Relaxed structures from a DFT study of interstitial H near the interface of amorphous HfO2 on amorphous In3GaZn2O8

They can include metastable forms and reference structures, such as a clean host or a free molecule. Learned potentials proposed many of the starting structures, and made any amorphous part.

A periodic cell (Ga10HHf40In30O160Zn20, net moment 1 μB), relaxed in r2SCAN:
261
Lattice="11 0 0 0 11 0 0 0 26.6804" pbc="T T T"
In 1.706 9.286 0.291
O 4.367 5.706 0.424
O 5.021 0.032 0.502
Ga 0.849 4.091 0.73
H 5.282 5.539 0.741
O 3.443 8.233 0.705
In 9.61 1.831 0.932
O 10.498 5.392 0.893
Zn 5.031 1.906 1.071
O 0.359 7.808 1.129
O 6.856 5.291 1.391
Zn 6.905 7.51 1.491
O 7.442 9.629 1.456
O 8.828 7.309 1.558
In 9.64 9.378 1.793
O 0.544 2.665 1.929
O 0.712 10.227 1.929
O 1.936 5.095 1.965
In 4.792 9.54 1.954
In 1.785 0.998 2.243
In 3.581 6.572 2.203
Zn 7.225 0.384 2.287
In 8.804 5.265 2.286
O 3.534 2.179 2.413
Ga 0.666 6.456 2.393
O 9.234 0.402 2.473
O 6.359 2.225 2.552
Zn 5.957 4.08 2.62
O 9.069 3.207 2.7
O 5.343 7.64 2.762
O 3.113 10.418 3.003
Zn 3 3.818 3.31
O 2.019 7.333 3.345
O 4.564 5.047 3.481
O 5.795 10.673 3.528
O 10.457 5.857 3.647
Zn 4.328 0.913 3.803
In 1.531 9.25 3.808
O 10.261 9.066 3.89
Zn 7.761 2.399 3.967
In 10.93 3.473 3.964
O 0.685 1.298 4.231
O 7.814 5.589 4.184
In 9.947 0.112 4.532
In 5.744 6.59 4.683
In 9.229 7.353 4.686
O 1.825 3.905 4.821
O 8.006 0.676 4.948
O 7.272 8.078 4.871
In 6.641 9.931 5.341
O 3.514 1.385 5.438
O 9.739 3.654 5.634
O 7.013 3.078 5.654
O 3.837 6.904 5.729
Ga 8.037 4.645 5.83
O 1.868 9.193 5.861
In 1.547 1.343 6.21
In 2.594 5.252 6.235
O 6.288 5.481 6.356
O 4.743 9.714 6.36
O 10.716 0.101 6.519
O 9.871 7.999 6.55
Ga 3.395 8.441 6.63
Ga 4.243 0.437 6.854
Zn 5.465 3.574 6.861
In 7.618 1.439 6.963
Zn 0.301 9.215 6.994
O 7.472 10.363 7.218
O 5.555 1.569 7.419
O 8.789 5.373 7.4
O 0.973 5.583 7.444
O 3.789 4.197 7.514
In 10.524 4.028 7.669
O 2.71 0.392 7.843
O 0.841 2.349 7.931
Ga 9.115 7.11 7.93
O 9.062 2.343 8.094
Zn 6.435 6.038 8.157
O 2.973 8.1 8.441
In 10.325 0.608 8.567
O 6.346 4.056 8.786
O 7.52 7.592 8.752
O 0.525 9.772 8.884
Zn 1.383 6.703 8.987
In 7.031 9.714 9.115
O 10.373 7.046 9.277
Zn 5.404 1.317 9.422
Zn 2.095 2.072 9.387
In 2.64 9.969 9.459
In 4.34 4.453 9.56
O 4.914 10.396 9.606
O 7.273 1.169 9.719
O 9.076 10.045 9.739
In 8.009 3.351 9.777
O 10.019 4.274 9.8
O 5.319 6.401 9.761
O 3.986 2.453 9.903
O 2.662 5.649 10.182
Ga 10.517 8.803 10.277
O 10.437 1.246 10.519
In 3.727 7.383 10.646
O 2.289 0.539 10.744
O 1.286 7.912 10.743
Ga 9.777 5.936 10.79
In 6.977 7.082 11.038
O 1.645 3.031 11.186
O 7.981 5.281 11.175
O 6.591 9.108 11.15
In 8.551 0.577 11.261
O 9.144 7.685 11.341
In 10.606 3.075 11.621
O 3.472 9.171 11.596
Ga 5.1 10.142 11.584
O 8.491 2.707 11.787
Zn 0.752 0.401 11.856
In 3.555 1.962 11.953
O 4.044 4.1 12.087
In 2.041 4.87 12.078
O 10.826 9.699 12.075
O 5.418 0.906 12.236
O 10.862 5.272 12.177
O 5.249 6.832 12.463
In 1.375 8.356 12.794
Zn 8.093 4.26 12.916
O 8.057 10.689 13.034
In 9.13 8.803 13.119
O 10.806 1.52 13.16
Ga 4.983 5.167 13.213
O 2.273 6.501 13.437
O 2.605 1.008 13.576
O 5.184 9.864 13.661
O 6.41 4.175 13.759
O 1.222 3.921 13.941
O 10.69 7.576 13.931
Zn 5.815 8.037 13.944
O 7.675 7.674 14.016
Hf 6.362 0.422 14.2
O 9.26 4.654 14.404
Hf 0.076 5.66 14.386
Zn 3.376 10.384 14.353
Zn 9.783 0.734 14.688
Hf 1.185 2.061 14.685
O 2.251 8.787 14.717
O 4.337 5.324 14.974
O 5.226 1.957 15.063
O 8.081 0.435 15.391
Hf 3.125 6.969 15.375
O 0.48 10.955 15.38
Zn 8.314 6.723 15.516
O 10.432 2.433 15.681
Hf 5.845 3.924 15.724
O 4.892 7.986 15.665
O 1.53 5.855 15.95
O 2.478 2.416 16.218
O 5.842 10.773 16.157
O 7.514 2.826 16.346
O 10.035 5.992 16.268
O 3.114 10.76 16.305
Hf 9.279 3.907 16.403
O 6.984 5.463 16.364
Hf 1.366 9.755 16.647
Hf 4.356 1.245 16.819
O 7.659 7.955 17.025
Hf 5.826 8.944 17.177
Hf 7.809 0.943 17.307
O 4.706 3.435 17.323
O 2.531 7.843 17.331
O 10.822 8.312 17.377
O 0.13 4.113 17.612
O 9.503 10.694 17.648
Hf 0.641 6.438 17.699
Hf 2.014 3.333 17.909
O 8.632 4.649 18.211
O 5.96 1.291 18.29
O 9.239 2.071 18.275
Hf 7.096 6.033 18.331
Hf 9.052 8.821 18.316
O 5.317 7.396 18.408
O 4.512 9.901 18.532
O 7.244 10.043 18.505
O 1.309 10.672 18.474
O 3.38 1.909 18.662
O 2.192 5.178 18.753
O 0.906 2.132 19.122
Hf 10.496 0.558 19.231
Hf 3.579 8.15 19.292
Hf 5.264 3.019 19.4
Hf 10.052 3.667 19.43
O 5.996 4.849 19.365
O 10.682 5.859 19.526
O 8.368 7.194 19.479
O 1.458 7.704 19.735
O 10.021 9.486 19.994
Hf 5.94 10.709 20.027
Hf 2.523 0.664 20.056
O 6.837 2.437 20.491
O 3.625 6.617 20.631
O 4.54 1.035 20.706
O 9.842 1.93 20.714
O 8.723 4.499 20.731
Hf 1.53 5.768 20.657
O 2.744 9.685 20.709
O 5.153 9.071 20.941
O 0.667 0.171 21.003
O 4.279 3.687 21.082
O 0.497 3.983 21.052
Hf 9.312 6.338 21.138
Hf 0.718 9.065 21.183
O 7.385 10.676 21.378
O 2.322 1.915 21.697
O 0.118 6.955 21.913
Hf 7.521 3.455 21.984
Hf 0.342 2.124 22.077
Hf 4.435 5.495 22.12
O 8.033 7.588 22.09
O 6.431 5.178 22.387
O 2.312 5.64 22.543
Hf 4.176 2.142 22.597
Hf 3.929 9.133 22.551
Hf 8.222 9.506 22.648
O 1.985 8.542 22.81
O 10.237 9.384 22.784
O 4.151 0.047 23.096
O 8.873 5.344 23.089
O 6.218 2.336 23.244
O 8.943 2.58 23.252
O 4.808 7.333 23.268
O 4.081 4.056 23.539
O 0.641 0.657 23.73
O 0.49 3.23 23.808
Hf 7.269 6.556 23.796
Hf 1.399 6.852 23.838
O 8.638 10.884 24.238
O 7.278 8.617 24.256
Hf 9.788 4.162 24.508
O 3.307 1.929 24.584
Hf 7.56 1.652 24.651
Hf 10.542 10.224 24.678
O 3.805 9.186 24.803
O 6.151 0.153 24.9
O 10.953 5.896 24.883
O 5.757 5.768 25.042
O 2.847 6.236 25.121
Hf 4.133 0.128 25.231
O 0.614 8.478 25.236
Hf 1.203 1.854 25.301
O 8.127 3.435 25.484
Hf 3.871 4.218 25.479
O 8.401 6.222 25.498
Hf 4.499 7.406 25.523
Hf 7.3 9.861 26.057
O 10.82 0.549 26.196
O 10.643 3.104 26.186
Zn 6.892 4.633 26.245
O 9.299 9.117 26.189
O 5.327 3.184 26.347
O 2.19 3.506 26.283
Hf 10.033 7.096 26.328
O 2.361 0.258 26.361
O 7.923 0.924 26.62
O 6.022 8.277 26.554

A periodic cell (Ga10HHf40In30O160Zn20, charge -1), relaxed in r2SCAN:
261
Lattice="11 0 0 0 11 0 0 0 26.6804" pbc="T T T"
O 7.944 1.206 0.134
In 1.749 9.152 0.191
O 4.32 5.659 0.311
O 4.443 0.258 0.69
O 3.552 8.251 0.698
Ga 0.898 4.049 0.801
In 9.737 1.836 1.02
O 10.638 5.428 1.023
Zn 5.105 2.006 1.139
O 0.351 7.819 1.05
O 6.97 9.699 1.175
O 7.012 5.303 1.446
Zn 6.859 7.394 1.414
O 8.805 7.403 1.519
In 2.177 0.897 1.737
In 9.813 9.378 1.791
O 0.693 2.493 1.893
O 0.859 10.241 1.876
Zn 7.253 0.467 1.955
O 1.996 5.033 2.036
In 4.916 9.6 1.956
In 3.687 6.501 2.102
In 8.919 5.283 2.31
Ga 0.727 6.46 2.349
O 9.207 0.292 2.477
O 3.62 2.236 2.502
O 6.474 2.348 2.523
Zn 5.984 4.178 2.595
O 9.221 3.202 2.796
O 5.389 7.638 2.751
O 3.216 10.429 3.041
O 2.111 7.383 3.2
Zn 3.029 3.833 3.357
O 4.612 5.071 3.53
O 5.883 10.813 3.51
O 10.503 6.001 3.665
In 1.611 9.29 3.717
Zn 4.31 0.913 3.867
O 10.345 9.09 3.899
Zn 7.776 2.383 3.961
In 0.023 3.365 4.011
O 7.882 5.628 4.217
O 0.628 1.324 4.37
In 9.958 0.106 4.532
In 5.785 6.628 4.667
In 9.258 7.395 4.673
O 1.85 3.977 4.843
O 7.311 8.141 4.852
O 8.059 0.723 5
In 6.661 10.001 5.285
O 3.501 1.379 5.51
O 7.059 3.112 5.678
O 9.809 3.719 5.659
O 3.841 6.949 5.682
Ga 8.098 4.669 5.844
O 1.859 9.297 5.79
In 2.617 5.307 6.238
In 1.538 1.172 6.259
O 4.762 9.737 6.322
O 6.327 5.544 6.362
O 10.66 0.014 6.563
O 9.895 7.945 6.57
Ga 3.375 8.497 6.55
Ga 4.267 0.435 6.902
Zn 5.506 3.614 6.854
In 7.633 1.452 6.984
Zn 0.327 9.166 6.999
O 7.443 10.371 7.208
O 5.568 1.599 7.428
O 3.841 4.264 7.504
O 8.799 5.32 7.475
O 1.021 5.555 7.497
In 10.581 3.997 7.673
O 2.743 0.313 7.91
O 0.854 2.272 7.95
Ga 9.141 7.058 7.951
O 9.09 2.338 8.105
Zn 6.373 6.065 8.178
O 2.874 8.101 8.294
In 10.32 0.577 8.579
O 6.338 4.088 8.81
O 7.535 7.566 8.765
O 0.515 9.752 8.894
Zn 1.472 6.736 8.993
In 7.026 9.684 9.093
O 10.409 7.028 9.298
Zn 5.417 1.326 9.428
Zn 2.13 1.953 9.376
In 2.653 9.818 9.524
In 4.317 4.466 9.556
O 4.972 10.393 9.6
O 7.287 1.204 9.709
O 9.056 10.027 9.74
In 8.024 3.368 9.757
O 10.057 4.249 9.814
O 5.274 6.433 9.826
O 3.986 2.453 9.903
O 2.652 5.639 10.247
Ga 10.516 8.795 10.272
O 10.438 1.195 10.536
O 1.334 7.984 10.738
O 2.317 0.463 10.755
Ga 9.807 5.911 10.793
In 7.01 7.066 11.004
In 3.753 7.205 11.091
O 1.651 2.965 11.208
O 8.008 5.262 11.175
O 6.642 9.094 11.171
In 8.529 0.564 11.255
O 9.168 7.663 11.349
In 10.605 3.03 11.603
O 3.546 9.161 11.597
Ga 5.151 10.134 11.567
O 8.494 2.693 11.773
Zn 0.772 0.382 11.871
In 3.562 1.925 11.95
O 4.047 4.071 12.114
In 2.027 4.793 12.126
O 10.815 9.686 12.096
O 5.435 0.892 12.237
O 10.866 5.241 12.2
O 5.383 6.762 12.536
In 1.338 8.328 12.81
Zn 8.053 4.214 12.91
O 8.067 10.694 13.043
In 9.131 8.796 13.118
O 10.81 1.507 13.167
O 2.586 6.583 13.218
Ga 4.98 5.106 13.274
O 2.596 0.992 13.578
O 5.203 9.854 13.681
O 6.393 4.088 13.789
O 10.7 7.495 13.904
O 1.218 3.922 13.976
Zn 5.863 8.045 13.974
O 7.715 7.686 14.062
Hf 6.359 0.416 14.229
Zn 3.375 10.367 14.345
O 9.185 4.591 14.432
Hf 10.964 5.574 14.405
Zn 9.77 0.719 14.685
Hf 1.174 2.024 14.714
O 2.239 8.763 14.691
O 4.319 5.286 15.017
O 5.185 1.917 15.085
O 8.08 0.393 15.404
Hf 3.133 6.975 15.363
O 0.476 10.943 15.384
Zn 8.281 6.688 15.554
O 10.413 2.427 15.675
O 4.895 7.963 15.658
Hf 5.821 3.868 15.766
O 1.474 5.91 15.855
O 2.448 2.385 16.249
O 5.848 10.765 16.188
O 9.982 5.93 16.292
O 3.104 10.728 16.289
O 7.479 2.763 16.369
O 6.979 5.405 16.381
Hf 9.231 3.852 16.471
Hf 1.356 9.728 16.67
Hf 4.346 1.196 16.868
O 7.638 7.907 17.037
Hf 5.814 8.915 17.193
Hf 7.798 0.883 17.331
O 4.686 3.367 17.342
O 2.521 7.831 17.303
O 10.802 8.274 17.359
O 0.111 4.088 17.627
Hf 0.626 6.397 17.682
O 9.492 10.659 17.659
Hf 1.999 3.293 17.947
O 9.23 2.05 18.264
O 8.582 4.6 18.277
Hf 7.058 6.016 18.345
Hf 9.046 8.781 18.331
O 5.973 1.259 18.352
O 5.3 7.389 18.419
O 4.492 9.896 18.511
O 7.226 9.99 18.479
O 1.3 10.643 18.468
O 3.372 1.861 18.685
O 2.165 5.178 18.704
O 0.891 2.09 19.124
Hf 10.487 0.527 19.245
O 5.915 4.841 19.321
Hf 3.557 8.143 19.342
Hf 5.267 2.994 19.46
Hf 10.021 3.643 19.477
O 10.647 5.856 19.522
O 8.348 7.154 19.479
O 1.451 7.709 19.729
O 10.025 9.449 19.983
Hf 5.9 10.667 20.01
Hf 2.516 0.64 20.096
O 6.823 2.545 20.594
Hf 1.497 5.767 20.635
O 3.59 6.563 20.604
O 4.543 0.998 20.737
O 9.838 1.902 20.718
O 2.754 9.68 20.718
O 8.772 4.46 20.868
O 5.143 9.018 20.926
O 0.653 0.147 20.995
O 0.521 3.955 21.005
O 4.209 3.631 21.088
Hf 9.271 6.34 21.171
Hf 0.716 9.066 21.224
O 7.465 10.729 21.204
O 2.303 1.864 21.733
O 0.078 6.965 21.902
O 8.014 7.659 22.005
Hf 0.317 2.12 22.095
Hf 4.347 5.421 22.122
Hf 7.475 3.506 22.15
O 6.352 5.238 22.275
O 2.233 5.609 22.512
Hf 4.023 9.094 22.638
Hf 8.164 9.579 22.558
Hf 4.163 2.101 22.654
O 2.039 8.515 22.795
O 10.217 9.448 22.764
O 4.244 0.012 23.15
O 8.67 5.406 23.233
O 6.175 2.279 23.333
O 4.753 7.217 23.273
O 8.9 2.558 23.351
O 4.034 4.021 23.575
O 0.579 0.675 23.689
Hf 7.024 6.787 23.662
O 6.626 8.947 23.745
O 0.429 3.27 23.796
Hf 1.33 6.85 23.812
O 8.521 10.796 24.294
O 3.234 1.851 24.565
Hf 9.677 4.207 24.597
Hf 10.495 10.249 24.682
Hf 7.482 1.653 24.845
O 10.861 5.942 24.857
O 8.436 7.695 24.928
O 3.771 9.143 24.869
O 5.818 5.709 24.974
O 2.751 6.206 25.046
Hf 1.117 1.929 25.235
O 0.573 8.507 25.161
Hf 4.085 0.107 25.286
O 6.118 0.122 25.295
O 7.955 3.517 25.435
Hf 3.87 4.215 25.551
Hf 4.433 7.279 25.583
Hf 7.369 9.499 25.793
O 10.717 0.7 26.104
H 8.831 5.556 26.059
O 10.624 3.225 26.23
O 2.175 0.182 26.251
O 5.335 3.089 26.279
O 2.217 3.418 26.338
Zn 6.726 4.647 26.345
Hf 9.922 7.141 26.261
O 6.156 7.965 26.315
O 9.411 9.373 26.405
